AgAl2Se3I (Cm)

This crystal was modelled from AgGa2S3I (Cm; itself a constructed crystal) by replacing Ga by Al, then replacing S by Se.

Method
Our DFT code relaxed the cell in r2SCAN, with our DFT code's soft PAW datasets, plane waves to 500 eV, Gaussian smearing of 0.1 eV. That geometry also served for the hybrid HSE06 (our DFT code). A copy was also relaxed with PBEsol (Quantum ESPRESSO) and the machine-learned potential MACE-MPA-0.

Computing times, on virtual CPUs of a shared AMD EPYC server
Method | k-points | One run
r2SCAN (our DFT code) | 7×7×3 | 1.8 min on 1 CPU
r2SCAN (GPAW) | 7×7×3 | not given
PBEsol (Quantum ESPRESSO) | 7×7×3 | not given
r2SCAN+D4 (VASP) | 7×7×3 | not given
OFR2 (VASP) | 7×7×3 | not given
HSE06 (our DFT code) | 7×7×3 | 93 s on 4 CPUs
MACE-MPA-0 | n/a | under 1 s on 1 CPU
One run is the wall time to compute the 7-atom cell from scratch, at fixed geometry with those k-points, plus any analysis of its bands, orbitals and charges, which differs between methods.

Spin-orbit coupling is left out of the properties listed below, though the crystal holds I. The formation energy's elemental references include the I2 molecule.

Structure
The crystal is monoclinic (Cm). Its primitive cell in POSCAR format:
AgAl2Se3I
1.0
6.6699 -1.954 0.0165
6.6699 1.954 0.0165
-1.1792 0 7.4346
Se Al Ag I
3 2 1 1
Direct
0.5569 0.5569 0.238
0.3026 0.3026 0.4645
0.047 0.047 0.6827
0.737 0.737 0.2886
0.4893 0.4893 0.5152
0.9945 0.9945 0.0008
0.7787 0.7787 0.9706

Ag has 1 I at 2.85 and 3 Se at 2.60 to 2.69 Å.

Properties
Property | r2SCAN | HSE06 | PBEsol | MACE-MPA-0
Band gap (eV) | 1.92 | 2.40 | 1.26 | n/a
Formation energy (eV/atom) | −0.836 | n/a | −0.676 | −0.720
Volume per atom (Å³) | 27.70 | n/a | 26.62 | 28.64
Bulk modulus (GPa) | n/a | n/a | n/a | 30
Harmonic-mean electron mass (m_e) | 0.211 | 0.208 | n/a | n/a
Harmonic-mean hole mass (m_e) | 1.08 | 1.00 | n/a | n/a

In r2SCAN the gap is indirect.

Stability
At 0 K, MACE-MPA-0 finds no imaginary vibration in a supercell of 56 atoms.